KIn2CAs (P4mm)

KIn2CAs was built from KIn2CP (P4mm; itself a randomly generated crystal) by replacing P by As.

We optimised the atoms and lattice with plane-wave r2SCAN in VASP, keeping the symmetry. For comparison we relaxed it with PBE (VASP), the machine-learned potential PET-OMat-S and TPSS (VASP).

Computing times, on virtual CPUs of a shared server
Method | k-points | One run
r2SCAN (VASP) | 9×9×6 | not given
r2SCAN (GPAW) | 9×9×6 | 1.8 min on 8 CPUs
PBE (VASP) | 9×9×6 | not given
TPSS (VASP) | 9×9×6 | not given
PET-OMat-S | n/a | under 1 s on 1 CPU
One run is the wall time to compute the 5-atom cell from scratch, at fixed geometry with those k-points, plus any analysis of its bands, orbitals and charges, which differs between methods.

The density of states is a broadened average over interpolated bands, and can be 20% or more from the value at the Fermi level itself. The orbitals' densities at the program's own Fermi level add up to more than the r2SCAN density of states. Two such values in three are over 10% too low, and some by half. The formation energy's elemental references include diamond-cubic C.

{"space_group": "P4mm (No. 99)", "abc_angstrom": [4.337, 4.337, 6.988], "angles": [90, 90, 90], "sites": [["C", "1b", 0.5, 0.5, 0.3258], ["As", "1a", 0, 0, 0.6926], ["K", "1b", 0.5, 0.5, 0.9131], ["In", "2c", 0, 0.5, 0.443]]}

Property | r2SCAN | PBE | PET-OMat-S | TPSS
Formation energy (eV/atom) | 0.316 | 0.428 | 0.428 | n/a
Volume per atom (Å³) | 26.30 | 27.19 | 27.18 | 26.83
Bulk modulus (GPa) | n/a | n/a | 28 | n/a
Density of states at E_F (states/eV per atom) | 0.12 | 0.19 | n/a | 0.13
Highest phonon at Γ (cm⁻¹) | n/a | 332 | 324 | n/a

It has no band gap in r2SCAN, and the states at the Fermi level are mainly C p and As p.

At 0 K, PBE finds no imaginary vibration at the zone centre. In r2SCAN it is unstable against its elements.